Relaxed structures from a DFT study of the fcc Ir(111) / D022 Al3Ti(112) junction

They can include metastable forms and reference structures, such as a clean host or a free molecule. Learned potentials proposed many of the starting structures, and made any amorphous part.

The stack (45 Al, 65 Ir and 15 Ti atoms), relaxed in r2SCAN under constraints:
125
Lattice="7.3012 0 0 2.7706 11.3293 0 0 0 34" pbc="T T F"
Ir 3.061 0.567 6.5
Ir 0.466 1.438 6.5
Ir 5.172 2.31 6.5
Ir 2.577 3.181 6.5
Ir 7.283 4.053 6.5
Ir 4.688 4.924 6.5
Ir 2.093 5.796 6.5
Ir 6.799 6.667 6.5
Ir 4.204 7.539 6.5
Ir 8.911 8.41 6.5
Ir 6.315 9.282 6.5
Ir 3.72 10.153 6.5
Ir 8.427 11.025 6.5
Ir 1.508 0.279 8.723
Ir 6.214 1.151 8.723
Ir 3.619 2.022 8.723
Ir 1.024 2.894 8.723
Ir 5.73 3.765 8.723
Ir 3.135 4.637 8.723
Ir 7.841 5.508 8.723
Ir 5.246 6.38 8.723
Ir 2.651 7.251 8.723
Ir 7.357 8.123 8.723
Ir 4.762 8.994 8.723
Ir 9.468 9.866 8.723
Ir 6.873 10.737 8.723
Ir 4.66 0.858 10.934
Ir 2.064 1.741 10.914
Ir 6.771 2.604 10.918
Ir 4.192 3.477 10.923
Ir 1.585 4.352 10.92
Ir 6.282 5.227 10.917
Ir 3.692 6.085 10.927
Ir 8.407 6.968 10.921
Ir 5.803 7.839 10.924
Ir 3.215 8.708 10.929
Ir 7.918 9.578 10.922
Ir 5.319 10.452 10.925
Ir 10.024 11.32 10.926
Ir 3.093 0.591 13.126
Ir 0.524 1.456 13.123
Ir 2.662 3.198 13.132
Ir 7.321 4.068 13.108
Ir 6.862 6.69 13.119
Ir 4.261 7.534 13.14
Ir 8.969 8.421 13.144
Ir 6.369 9.307 13.146
Ir 5.21 2.296 13.155
Ir 4.747 4.931 13.162
Ir 2.131 5.802 13.155
Ir 3.768 10.16 13.159
Ir 8.473 11.027 13.168
Ir 1.103 2.944 15.27
Ir 5.801 3.723 15.334
Ir 2.714 7.216 15.349
Ir 4.811 8.988 15.327
Ir 1.512 0.294 15.396
Ir 6.295 1.144 15.412
Ir 3.17 4.676 15.448
Ir 7.812 5.514 15.4
Ir 7.425 8.167 15.361
Ir 6.876 10.759 15.413
Ir 3.663 2.04 15.546
Ir 5.311 6.372 15.511
Ir 9.492 9.833 15.519
Al 2.812 0.601 17.494
Al 2.17 8.237 17.528
Al 5.326 1.712 17.576
Ti 0.668 2.449 17.557
Al 3.456 3.511 17.617
Al 6.212 4.628 17.562
Al 1.582 5.411 17.572
Ti 4.093 6.354 17.617
Al 6.794 7.275 17.567
Ti 7.498 9.98 17.609
Al 2.849 11.11 17.555
Al 4.837 9.21 17.757
Al 4.456 0.481 19.836
Al 2.48 2.377 19.828
Ti 5.148 3.358 19.823
Al 7.818 4.271 19.834
Ti 8.512 7.106 19.84
Ti 4.551 10.91 19.845
Al 7.095 1.451 19.879
Al 3.181 5.228 19.903
Al 5.843 6.183 19.875
Al 3.848 8.044 19.891
Al 6.53 8.984 19.906
Al 9.201 9.946 19.871
Ti 6.165 0.348 22.134
Al 1.522 1.297 22.142
Al 4.197 2.234 22.125
Al 6.867 3.182 22.14
Ti 2.222 4.114 22.124
Al 7.558 6.008 22.137
Ti 5.582 7.896 22.145
Al 3.611 9.797 22.145
Al 6.283 10.735 22.143
Al 4.885 5.066 22.152
Al 2.923 6.951 22.157
Al 8.244 8.844 22.152
Al 0.593 0.197 24.426
Ti 3.254 1.138 24.429
Al 5.916 2.08 24.431
Al 1.282 3.026 24.429
Al 3.95 3.973 24.426
Ti 6.612 4.915 24.429
Al 1.972 5.856 24.431
Al 4.64 6.803 24.429
Al 7.307 7.749 24.426
Ti 2.668 8.691 24.429
Al 5.33 9.633 24.431
Al 7.997 10.579 24.429
Al 2.312 0.042 26.714
Al 4.979 0.988 26.712
Ti 7.641 1.93 26.714
Al 3.002 2.872 26.716
Al 5.669 3.818 26.714
Al 8.337 4.765 26.712
Ti 3.697 5.706 26.714
Al 6.359 6.648 26.716
Al 9.026 7.595 26.714
Al 4.393 8.541 26.712
Ti 7.055 9.483 26.714
Al 9.716 10.425 26.716

The stack (45 Al, 65 Ir and 15 Ti atoms), relaxed in r2SCAN under constraints:
125
Lattice="7.3012 0 0 2.7706 11.3293 0 0 0 34" pbc="T T F"
Ir 3.061 0.567 6.5
Ir 0.466 1.438 6.5
Ir 5.172 2.31 6.5
Ir 2.577 3.181 6.5
Ir 7.283 4.053 6.5
Ir 4.688 4.924 6.5
Ir 2.093 5.796 6.5
Ir 6.799 6.667 6.5
Ir 4.204 7.539 6.5
Ir 8.911 8.41 6.5
Ir 6.315 9.282 6.5
Ir 3.72 10.153 6.5
Ir 8.427 11.025 6.5
Ir 1.508 0.279 8.723
Ir 6.214 1.151 8.723
Ir 3.619 2.022 8.723
Ir 1.024 2.894 8.723
Ir 5.73 3.765 8.723
Ir 3.135 4.637 8.723
Ir 7.841 5.508 8.723
Ir 5.246 6.38 8.723
Ir 2.651 7.251 8.723
Ir 7.357 8.123 8.723
Ir 4.762 8.994 8.723
Ir 9.468 9.866 8.723
Ir 6.873 10.737 8.723
Ir 4.662 0.868 10.915
Ir 2.064 1.734 10.919
Ir 6.783 2.605 10.927
Ir 4.179 3.478 10.925
Ir 1.574 4.356 10.914
Ir 6.286 5.212 10.925
Ir 3.704 6.095 10.92
Ir 8.399 6.968 10.921
Ir 5.807 7.837 10.926
Ir 3.211 8.705 10.923
Ir 7.915 9.581 10.925
Ir 5.317 10.45 10.925
Ir 10.027 11.316 10.935
Ir 3.123 0.589 13.122
Ir 5.247 2.319 13.148
Ir 2.604 3.201 13.11
Ir 2.158 5.815 13.113
Ir 6.855 6.664 13.132
Ir 4.263 7.545 13.147
Ir 8.96 8.435 13.147
Ir 6.363 9.295 13.148
Ir 8.463 11.046 13.135
Ir 0.504 1.421 13.158
Ir 7.341 4.06 13.154
Ir 4.728 4.921 13.157
Ir 3.771 10.154 13.166
Ir 3.674 2.078 15.285
Ir 1.059 2.865 15.327
Ir 5.318 6.342 15.334
Ir 2.714 7.292 15.348
Ir 7.39 8.124 15.313
Ir 1.604 0.273 15.39
Ir 3.112 4.646 15.439
Ir 9.491 9.86 15.423
Ir 6.895 10.755 15.402
Ir 5.771 3.793 15.471
Ir 7.916 5.526 15.47
Ir 4.782 8.951 15.534
Ir 6.253 1.147 15.601
Al 2.282 6.273 17.55
Al 8.313 10.91 17.492
Al 0.76 0.73 17.607
Ti 3.499 1.416 17.556
Al 6.25 2.591 17.631
Al 1.718 3.618 17.555
Al 4.325 4.454 17.556
Ti 6.845 5.362 17.617
Al 4.975 7.311 17.565
Ti 2.96 9.027 17.612
Al 5.612 10.113 17.567
Al 7.644 8.182 17.745
Al 5.263 1.39 19.84
Ti 0.622 2.375 19.829
Al 3.302 3.274 19.827
Ti 3.982 6.124 19.844
Al 2.696 10.822 19.85
Al 2.567 0.457 19.883
Al 5.952 4.251 19.912
Al 1.319 5.192 19.858
Al 6.62 7.058 19.897
Al 2.007 7.998 19.91
Al 4.669 8.961 19.888
Ti 7.325 9.915 19.852
Al 4.297 0.309 22.148
Al 6.97 1.247 22.134
Al 2.34 2.193 22.143
Ti 4.995 3.127 22.134
Al 3.028 5.016 22.139
Ti 8.355 6.905 22.147
Ti 4.408 10.688 22.142
Al 7.659 4.078 22.155
Al 5.695 5.964 22.165
Al 3.716 7.852 22.162
Al 6.386 8.807 22.153
Al 9.055 9.745 22.152
Ti 6.027 0.146 24.437
Al 1.388 1.088 24.439
Al 4.055 2.034 24.437
Al 6.722 2.981 24.434
Ti 2.083 3.923 24.437
Al 4.745 4.864 24.439
Al 7.412 5.811 24.437
Al 2.778 6.757 24.434
Ti 5.44 7.699 24.437
Al 8.102 8.641 24.439
Al 3.468 9.587 24.437
Al 6.136 10.534 24.434
Ti 3.113 0.938 26.722
Al 5.775 1.88 26.724
Al 1.141 2.826 26.722
Al 3.808 3.773 26.719
Ti 6.47 4.714 26.722
Al 1.831 5.656 26.724
Al 4.498 6.603 26.722
Al 7.165 7.549 26.719
Ti 2.526 8.491 26.722
Al 5.188 9.432 26.724
Al 7.855 10.379 26.722
Al 3.221 11.326 26.719

The stack (45 Al, 65 Ir and 15 Ti atoms), relaxed in r2SCAN under constraints:
125
Lattice="7.3012 0 0 2.7706 11.3293 0 0 0 34" pbc="T T F"
Ir 3.061 0.567 6.5
Ir 0.466 1.438 6.5
Ir 5.172 2.31 6.5
Ir 2.577 3.181 6.5
Ir 7.283 4.053 6.5
Ir 4.688 4.924 6.5
Ir 2.093 5.796 6.5
Ir 6.799 6.667 6.5
Ir 4.204 7.539 6.5
Ir 8.911 8.41 6.5
Ir 6.315 9.282 6.5
Ir 3.72 10.153 6.5
Ir 8.427 11.025 6.5
Ir 1.508 0.279 8.723
Ir 6.214 1.151 8.723
Ir 3.619 2.022 8.723
Ir 1.024 2.894 8.723
Ir 5.73 3.765 8.723
Ir 3.135 4.637 8.723
Ir 7.841 5.508 8.723
Ir 5.246 6.38 8.723
Ir 2.651 7.251 8.723
Ir 7.357 8.123 8.723
Ir 4.762 8.994 8.723
Ir 9.468 9.866 8.723
Ir 6.873 10.737 8.723
Ir 4.659 0.86 10.933
Ir 2.062 1.742 10.914
Ir 6.769 2.604 10.92
Ir 4.191 3.48 10.922
Ir 1.586 4.354 10.919
Ir 6.283 5.226 10.92
Ir 3.692 6.089 10.929
Ir 8.404 6.968 10.921
Ir 5.802 7.842 10.923
Ir 3.215 8.709 10.932
Ir 7.921 9.581 10.919
Ir 5.318 10.453 10.925
Ir 10.027 11.322 10.93
Ir 3.085 0.591 13.124
Ir 0.527 1.462 13.131
Ir 2.654 3.197 13.124
Ir 7.328 4.065 13.113
Ir 6.853 6.693 13.117
Ir 4.27 7.541 13.149
Ir 8.962 8.423 13.14
Ir 6.382 9.312 13.142
Ir 5.21 2.298 13.157
Ir 4.74 4.932 13.16
Ir 2.132 5.807 13.154
Ir 3.766 10.154 13.169
Ir 8.48 11.027 13.166
Ir 1.11 2.958 15.335
Ir 5.808 3.727 15.321
Ir 7.816 5.525 15.345
Ir 2.721 7.22 15.344
Ir 4.847 9 15.346
Ir 1.492 0.292 15.373
Ir 6.283 1.152 15.42
Ir 7.419 8.153 15.385
Ir 6.893 10.785 15.394
Ir 3.651 2.034 15.495
Ir 3.164 4.677 15.452
Ir 5.28 6.356 15.536
Ir 9.49 9.829 15.531
Al 2.66 0.593 17.498
Al 9.238 8.144 17.492
Al 5.163 1.623 17.559
Ti 7.76 2.412 17.567
Al 3.26 3.423 17.595
Al 5.987 4.543 17.603
Al 1.374 5.275 17.601
Ti 3.9 6.27 17.619
Al 6.612 7.205 17.556
Ti 7.255 9.885 17.592
Al 9.987 11.077 17.571
Al 4.567 9.135 17.756
Al 4.259 0.4 19.831
Al 2.276 2.305 19.826
Ti 4.94 3.271 19.837
Ti 8.304 7.029 19.837
Ti 4.352 10.836 19.841
Al 6.896 1.378 19.887
Al 7.603 4.192 19.855
Al 2.977 5.146 19.904
Al 5.636 6.107 19.891
Al 3.638 7.956 19.896
Al 6.314 8.902 19.902
Al 8.998 9.865 19.853
Ti 5.961 0.266 22.135
Al 1.318 1.215 22.146
Al 3.991 2.15 22.131
Ti 2.017 4.034 22.129
Al 7.354 5.931 22.144
Al 8.039 8.767 22.149
Al 3.405 9.716 22.145
Al 6.078 10.654 22.144
Al 6.66 3.1 22.151
Al 4.68 4.985 22.16
Al 2.715 6.871 22.163
Ti 5.375 7.816 22.15
Al 0.387 0.114 24.432
Ti 3.049 1.055 24.435
Al 5.71 1.997 24.437
Al 1.077 2.944 24.435
Al 3.744 3.89 24.432
Ti 6.406 4.832 24.435
Al 1.766 5.774 24.437
Al 4.434 6.72 24.435
Al 7.101 7.667 24.432
Ti 2.462 8.608 24.435
Al 5.124 9.55 24.437
Al 7.791 10.497 24.435
Al 4.773 0.906 26.718
Ti 7.435 1.847 26.72
Al 2.796 2.789 26.723
Al 5.463 3.735 26.72
Al 8.131 4.682 26.718
Ti 3.491 5.624 26.72
Al 6.153 6.565 26.723
Al 8.821 7.512 26.72
Al 4.187 8.458 26.718
Ti 6.849 9.4 26.72
Al 9.511 10.342 26.723
Al 4.877 11.288 26.72

The stack (45 Al, 65 Ir and 15 Ti atoms), relaxed in r2SCAN under constraints:
125
Lattice="7.3012 0 0 2.7706 11.3293 0 0 0 34" pbc="T T F"
Ir 3.061 0.567 6.5
Ir 0.466 1.438 6.5
Ir 5.172 2.31 6.5
Ir 2.577 3.181 6.5
Ir 7.283 4.053 6.5
Ir 4.688 4.924 6.5
Ir 2.093 5.796 6.5
Ir 6.799 6.667 6.5
Ir 4.204 7.539 6.5
Ir 8.911 8.41 6.5
Ir 6.315 9.282 6.5
Ir 3.72 10.153 6.5
Ir 8.427 11.025 6.5
Ir 1.508 0.279 8.723
Ir 6.214 1.151 8.723
Ir 3.619 2.022 8.723
Ir 1.024 2.894 8.723
Ir 5.73 3.765 8.723
Ir 3.135 4.637 8.723
Ir 7.841 5.508 8.723
Ir 5.246 6.38 8.723
Ir 2.651 7.251 8.723
Ir 7.357 8.123 8.723
Ir 4.762 8.994 8.723
Ir 9.468 9.866 8.723
Ir 6.873 10.737 8.723
Ir 4.662 0.865 10.922
Ir 2.07 1.738 10.933
Ir 6.775 2.605 10.926
Ir 4.176 3.478 10.92
Ir 1.58 4.352 10.932
Ir 6.291 5.222 10.921
Ir 3.695 6.089 10.915
Ir 8.402 6.964 10.928
Ir 5.808 7.837 10.918
Ir 3.208 8.71 10.912
Ir 7.919 9.576 10.931
Ir 5.323 10.453 10.925
Ir 10.029 11.321 10.923
Ir 3.112 0.576 13.145
Ir 0.513 1.45 13.147
Ir 5.221 2.32 13.144
Ir 7.323 4.059 13.148
Ir 4.738 4.93 13.127
Ir 2.148 5.803 13.148
Ir 6.857 6.673 13.141
Ir 4.242 7.548 13.115
Ir 8.968 8.411 13.139
Ir 6.358 9.292 13.138
Ir 3.772 10.161 13.145
Ir 8.481 11.034 13.133
Ir 2.633 3.194 13.156
Ir 5.252 6.398 15.314
Ir 1.562 0.268 15.442
Ir 6.242 1.133 15.384
Ir 3.652 2.014 15.424
Ir 1.045 2.909 15.409
Ir 3.195 4.658 15.449
Ir 7.879 5.485 15.402
Ir 7.417 8.133 15.407
Ir 4.793 8.957 15.354
Ir 9.507 9.833 15.396
Ir 6.907 10.754 15.402
Ir 5.759 3.78 15.487
Ir 2.711 7.259 15.489
Al 6.76 6.703 17.306
Al 0.46 1.404 17.354
Al 2.567 3.238 17.448
Al 6.286 9.266 17.354
Al 3.791 10.002 17.439
Al 8.487 10.964 17.439
Al 5.135 2.3 17.505
Al 4.728 5.172 17.473
Al 2.075 5.766 17.496
Ti 3.092 0.604 17.592
Ti 7.215 4.041 17.592
Ti 9.003 8.353 17.608
Al 4.37 7.996 19.57
Al 4.958 0.463 19.831
Ti 6.414 6.105 19.834
Ti 3.096 2.354 19.927
Al 5.729 3.342 19.907
Al 1.124 4.244 19.925
Al 3.739 5.146 19.94
Al 7.182 8.902 19.853
Ti 2.483 9.973 19.854
Al 5.131 10.777 19.914
Al 0.415 1.438 19.954
Al 1.769 7.02 19.956
Ti 5.966 1.578 22.108
Ti 2.042 5.373 22.143
Al 4.691 6.316 22.137
Ti 5.395 9.108 22.057
Al 8.042 10.081 22.13
Al 3.312 0.631 22.188
Al 1.338 2.532 22.177
Al 4.011 3.473 22.189
Al 6.675 4.421 22.186
Al 7.346 7.225 22.166
Al 2.744 8.201 22.16
Al 3.413 11 22.173
Ti 1.587 0.793 24.444
Al 4.249 1.734 24.442
Al 6.916 2.681 24.444
Al 2.282 3.628 24.447
Ti 4.944 4.569 24.444
Al 7.606 5.511 24.442
Al 2.972 6.457 24.444
Al 5.639 7.404 24.447
Ti 8.301 8.346 24.444
Al 3.662 9.287 24.442
Al 6.329 10.234 24.444
Al 8.997 11.18 24.447
Ti 4.501 0.001 26.73
Al 7.163 0.943 26.727
Al 2.529 1.889 26.73
Al 5.196 2.836 26.732
Ti 7.858 3.777 26.73
Al 3.219 4.719 26.727
Al 5.886 5.666 26.73
Al 8.554 6.612 26.732
Ti 3.914 7.554 26.73
Al 6.576 8.495 26.727
Al 9.244 9.442 26.73
Al 4.61 10.389 26.732

The stack (45 Al, 64 Ir and 15 Ti atoms), relaxed in r2SCAN under constraints:
124
Lattice="7.3012 0 0 2.7706 11.3293 0 0 0 34" pbc="T T F"
Ir 3.061 0.567 6.5
Ir 0.466 1.438 6.5
Ir 5.172 2.31 6.5
Ir 2.577 3.181 6.5
Ir 7.283 4.053 6.5
Ir 4.688 4.924 6.5
Ir 2.093 5.796 6.5
Ir 6.799 6.667 6.5
Ir 4.204 7.539 6.5
Ir 8.911 8.41 6.5
Ir 6.315 9.282 6.5
Ir 3.72 10.153 6.5
Ir 8.427 11.025 6.5
Ir 1.508 0.279 8.723
Ir 6.214 1.151 8.723
Ir 3.619 2.022 8.723
Ir 1.024 2.894 8.723
Ir 5.73 3.765 8.723
Ir 3.135 4.637 8.723
Ir 7.841 5.508 8.723
Ir 5.246 6.38 8.723
Ir 2.651 7.251 8.723
Ir 7.357 8.123 8.723
Ir 4.762 8.994 8.723
Ir 9.468 9.866 8.723
Ir 6.873 10.737 8.723
Ir 7.26 0.001 10.928
Ir 4.673 0.863 10.927
Ir 2.061 1.731 10.928
Ir 6.788 2.614 10.925
Ir 4.191 3.48 10.923
Ir 1.588 4.342 10.925
Ir 6.291 5.237 10.922
Ir 3.681 6.103 10.924
Ir 8.41 6.962 10.929
Ir 5.803 7.843 10.912
Ir 3.23 8.724 10.906
Ir 7.925 9.559 10.931
Ir 5.345 10.453 10.93
Ir 5.262 2.333 13.126
Ir 2.674 3.166 13.103
Ir 7.324 4.095 13.119
Ir 4.731 4.937 13.085
Ir 6.841 6.692 13.116
Ir 4.213 7.545 13.102
Ir 3.773 10.193 13.075
Ir 8.405 10.987 13.108
Ir 3.105 0.58 13.173
Ir 0.493 1.461 13.21
Ir 2.116 5.767 13.186
Ir 9.013 8.421 13.182
Ir 6.356 9.255 13.189
Ir 5.492 7.46 15.345
Ir 6.778 10.694 15.341
Ir 4.031 2.034 15.441
Ir 7.59 5.64 15.45
Ir 6.405 0.435 15.486
Ir 7.242 2.909 15.481
Ir 3.272 9.44 15.495
Ir 1.714 0.632 15.557
Ir 2.382 4.085 15.576
Ir 2.925 6.72 15.571
Ir 5.061 4.584 15.656
Ir 8.04 8.41 15.73
Ti 5.34 9.29 17.056
Ti 5.786 1.803 17.428
Al 1.351 2.588 17.449
Al 3.238 0.726 17.542
Al 4.59 6.328 17.47
Al 7.088 7.195 17.548
Al 8.055 10.22 17.47
Al 3.264 11.079 17.519
Al 3.839 3.595 17.564
Al 6.619 4.501 17.576
Ti 1.897 5.515 17.575
Al 2.53 8.277 17.583
Al 4.341 8.136 19.741
Al 4.906 0.56 19.794
Al 7.559 1.511 19.784
Ti 2.91 2.41 19.822
Al 5.566 3.396 19.843
Al 8.253 4.31 19.84
Al 3.619 5.291 19.831
Al 6.987 9.067 19.775
Ti 9.622 9.984 19.819
Al 4.985 10.938 19.796
Ti 6.268 6.189 19.855
Al 8.919 7.174 19.857
Al 6.601 0.391 22.091
Al 1.968 1.329 22.1
Al 4.642 2.27 22.102
Ti 7.3 3.217 22.089
Al 2.663 4.162 22.11
Al 5.328 5.112 22.118
Al 8.002 6.051 22.118
Ti 3.367 7.009 22.069
Al 6.021 7.952 22.087
Al 8.689 8.894 22.106
Al 4.058 9.827 22.089
Ti 6.708 10.774 22.061
Ti 1.029 0.237 24.385
Al 3.691 1.179 24.387
Al 6.358 2.125 24.385
Al 1.724 3.072 24.382
Ti 4.386 4.014 24.385
Al 7.048 4.955 24.387
Al 2.414 5.902 24.385
Al 5.081 6.848 24.382
Ti 7.743 7.79 24.385
Al 3.104 8.732 24.387
Al 5.771 9.678 24.385
Al 8.439 10.625 24.382
Al 2.754 0.087 26.667
Ti 5.415 1.029 26.67
Al 0.776 1.971 26.672
Al 3.443 2.917 26.67
Al 6.111 3.864 26.667
Ti 1.472 4.805 26.67
Al 4.133 5.747 26.672
Al 6.801 6.694 26.67
Al 2.167 7.64 26.667
Ti 4.829 8.582 26.67
Al 7.491 9.523 26.672
Al 2.857 10.47 26.67

The stack (45 Al, 65 Ir and 15 Ti atoms), relaxed in r2SCAN under constraints:
125
Lattice="7.3012 0 0 2.7706 11.3293 0 0 0 34" pbc="T T F"
Ir 3.061 0.567 6.5
Ir 0.466 1.438 6.5
Ir 5.172 2.31 6.5
Ir 2.577 3.181 6.5
Ir 7.283 4.053 6.5
Ir 4.688 4.924 6.5
Ir 2.093 5.796 6.5
Ir 6.799 6.667 6.5
Ir 4.204 7.539 6.5
Ir 8.911 8.41 6.5
Ir 6.315 9.282 6.5
Ir 3.72 10.153 6.5
Ir 8.427 11.025 6.5
Ir 1.508 0.279 8.723
Ir 6.214 1.151 8.723
Ir 3.619 2.022 8.723
Ir 1.024 2.894 8.723
Ir 5.73 3.765 8.723
Ir 3.135 4.637 8.723
Ir 7.841 5.508 8.723
Ir 5.246 6.38 8.723
Ir 2.651 7.251 8.723
Ir 7.357 8.123 8.723
Ir 4.762 8.994 8.723
Ir 9.468 9.866 8.723
Ir 6.873 10.737 8.723
Ir 4.662 0.864 10.919
Ir 2.068 1.736 10.915
Ir 6.776 2.607 10.914
Ir 4.172 3.481 10.929
Ir 1.589 4.353 10.918
Ir 6.287 5.223 10.918
Ir 3.696 6.093 10.928
Ir 8.406 6.969 10.924
Ir 5.811 7.838 10.927
Ir 3.214 8.703 10.928
Ir 7.923 9.583 10.925
Ir 5.324 10.449 10.919
Ir 10.03 11.319 10.931
Ir 3.109 0.58 13.128
Ir 0.528 1.457 13.136
Ir 5.227 2.321 13.11
Ir 2.613 3.189 13.148
Ir 7.344 4.068 13.113
Ir 2.144 5.805 13.141
Ir 6.864 6.674 13.137
Ir 4.266 7.543 13.149
Ir 6.374 9.288 13.131
Ir 3.782 10.159 13.134
Ir 4.75 4.937 13.153
Ir 8.962 8.424 13.151
Ir 8.482 11.038 13.154
Ir 5.795 3.748 15.317
Ir 1.54 0.317 15.396
Ir 6.251 1.181 15.36
Ir 3.626 2.006 15.414
Ir 3.173 4.664 15.411
Ir 7.857 5.487 15.449
Ir 2.706 7.229 15.409
Ir 7.393 8.137 15.435
Ir 4.808 9.016 15.386
Ir 6.917 10.717 15.41
Ir 1.04 2.879 15.518
Ir 5.277 6.364 15.511
Ir 9.473 9.872 15.465
Al 4.309 3.438 17.32
Al 4.775 0.872 17.376
Al 3.309 8.739 17.368
Al 7.275 0.15 17.459
Al 1.7 4.383 17.52
Al 6.345 4.963 17.488
Al 8.505 6.902 17.462
Al 5.936 7.845 17.532
Al 5.353 10.512 17.456
Ti 2.074 1.794 17.624
Ti 3.859 6.106 17.617
Ti 7.984 9.532 17.614
Al 6.693 2.143 19.584
Ti 1.28 0.169 19.876
Al 3.878 1.238 19.876
Ti 4.647 4.028 19.854
Al 2.64 5.894 19.944
Al 5.335 6.796 19.931
Ti 7.965 7.783 19.946
Al 6.108 9.679 19.85
Al 8.705 10.693 19.934
Al 1.992 3.116 19.98
Al 7.324 4.994 19.96
Al 3.345 8.702 19.971
Ti 5.669 1.033 22.075
Ti 5.098 8.562 22.128
Al 3.02 0.06 22.151
Al 1.019 1.937 22.18
Al 3.716 2.913 22.187
Al 6.373 3.823 22.158
Ti 1.72 4.767 22.164
Al 4.389 5.716 22.207
Al 7.053 6.667 22.211
Al 2.426 7.607 22.196
Al 7.752 9.508 22.206
Al 3.12 10.468 22.194
Al 7.402 0.853 24.463
Ti 2.763 1.794 24.465
Al 5.425 2.736 24.468
Al 8.092 3.682 24.465
Al 3.458 4.629 24.463
Ti 6.12 5.571 24.465
Al 8.782 6.512 24.468
Al 4.148 7.459 24.465
Al 6.815 8.406 24.463
Ti 9.477 9.347 24.465
Al 4.838 10.289 24.468
Al 7.505 11.235 24.465
Al 4.488 1.644 26.748
Al 7.845 5.421 26.748
Al 3.901 9.197 26.748
Al 1.82 0.698 26.751
Ti 7.15 2.586 26.751
Al 2.51 3.528 26.753
Al 5.178 4.474 26.751
Ti 3.206 6.363 26.751
Al 5.868 7.304 26.753
Al 8.535 8.251 26.751
Ti 6.563 10.139 26.751
Al 9.225 11.081 26.753

One of the parted halves (65 Ir atoms), relaxed in r2SCAN with the first 26 atoms held:
65
Lattice="7.3012 0 0 2.7706 11.3293 0 0 0 34" pbc="T T F"
Ir 3.061 0.567 6.5
Ir 0.466 1.438 6.5
Ir 5.172 2.31 6.5
Ir 2.577 3.181 6.5
Ir 7.283 4.053 6.5
Ir 4.688 4.924 6.5
Ir 2.093 5.796 6.5
Ir 6.799 6.667 6.5
Ir 4.204 7.539 6.5
Ir 8.911 8.41 6.5
Ir 6.315 9.282 6.5
Ir 3.72 10.153 6.5
Ir 8.427 11.025 6.5
Ir 1.508 0.279 8.723
Ir 6.214 1.151 8.723
Ir 3.619 2.022 8.723
Ir 1.024 2.894 8.723
Ir 5.73 3.765 8.723
Ir 3.135 4.637 8.723
Ir 7.841 5.508 8.723
Ir 5.246 6.38 8.723
Ir 2.651 7.251 8.723
Ir 7.357 8.123 8.723
Ir 4.762 8.994 8.723
Ir 9.468 9.866 8.723
Ir 6.873 10.737 8.723
Ir 4.661 0.863 10.934
Ir 2.066 1.735 10.934
Ir 6.773 2.606 10.934
Ir 4.178 3.478 10.934
Ir 1.582 4.349 10.934
Ir 6.288 5.221 10.934
Ir 3.694 6.092 10.934
Ir 8.4 6.964 10.934
Ir 5.805 7.835 10.934
Ir 3.21 8.707 10.934
Ir 7.916 9.578 10.934
Ir 5.321 10.45 10.934
Ir 10.027 11.321 10.934
Ir 3.109 0.577 13.154
Ir 0.514 1.448 13.154
Ir 5.221 2.319 13.154
Ir 2.625 3.191 13.154
Ir 7.331 4.063 13.154
Ir 4.736 4.934 13.154
Ir 2.141 5.805 13.154
Ir 6.847 6.677 13.155
Ir 4.252 7.548 13.154
Ir 8.959 8.42 13.154
Ir 6.364 9.291 13.154
Ir 3.769 10.163 13.154
Ir 8.475 11.034 13.154
Ir 1.559 0.289 15.331
Ir 6.266 1.161 15.331
Ir 3.671 2.032 15.331
Ir 1.076 2.904 15.331
Ir 5.782 3.775 15.331
Ir 3.187 4.646 15.331
Ir 7.893 5.518 15.331
Ir 5.298 6.389 15.331
Ir 2.703 7.261 15.331
Ir 7.409 8.132 15.331
Ir 4.814 9.004 15.331
Ir 9.52 9.875 15.331
Ir 6.926 10.747 15.331

One of the parted halves (45 Al and 15 Ti atoms), relaxed in r2SCAN with the first 24 atoms held:
60
Lattice="7.3012 0 0 2.7706 11.3293 0 0 0 34" pbc="T T F"
Al 0.387 0.114 24.432
Ti 3.049 1.055 24.435
Al 5.71 1.997 24.437
Al 1.077 2.944 24.435
Al 3.744 3.89 24.432
Ti 6.406 4.832 24.435
Al 1.766 5.774 24.437
Al 4.434 6.72 24.435
Al 7.101 7.667 24.432
Ti 2.462 8.608 24.435
Al 5.124 9.55 24.437
Al 7.791 10.497 24.435
Al 4.773 0.906 26.718
Ti 7.435 1.847 26.72
Al 2.796 2.789 26.723
Al 5.463 3.735 26.72
Al 8.131 4.682 26.718
Ti 3.491 5.624 26.72
Al 6.153 6.565 26.723
Al 8.821 7.512 26.72
Al 4.187 8.458 26.718
Ti 6.849 9.4 26.72
Al 9.511 10.342 26.723
Al 4.877 11.288 26.72
Al 2.6 0.691 17.477
Al 5.961 4.471 17.479
Al 9.316 8.244 17.479
Al 5.227 1.508 17.579
Al 3.201 3.473 17.588
Al 8.587 5.287 17.577
Al 6.56 7.252 17.587
Al 4.642 9.063 17.577
Al 9.917 11.027 17.586
Ti 7.828 2.46 17.654
Ti 3.885 6.237 17.655
Ti 7.242 10.013 17.654
Al 2.263 2.317 19.846
Ti 4.939 3.264 19.825
Al 5.621 6.095 19.847
Ti 8.296 7.04 19.827
Al 8.978 9.871 19.846
Ti 4.352 10.816 19.826
Al 4.239 0.415 19.853
Al 6.888 1.351 19.891
Al 7.598 4.192 19.853
Al 2.945 5.128 19.892
Al 3.653 7.968 19.854
Al 6.302 8.905 19.892
Al 1.32 1.212 22.147
Al 3.989 2.151 22.134
Al 6.66 3.1 22.147
Al 4.677 4.989 22.147
Al 7.346 5.927 22.134
Al 2.716 6.876 22.147
Al 8.035 8.765 22.147
Al 3.403 9.705 22.134
Al 6.074 10.653 22.147
Ti 5.96 0.262 22.155
Ti 2.016 4.038 22.154
Ti 5.374 7.814 22.155
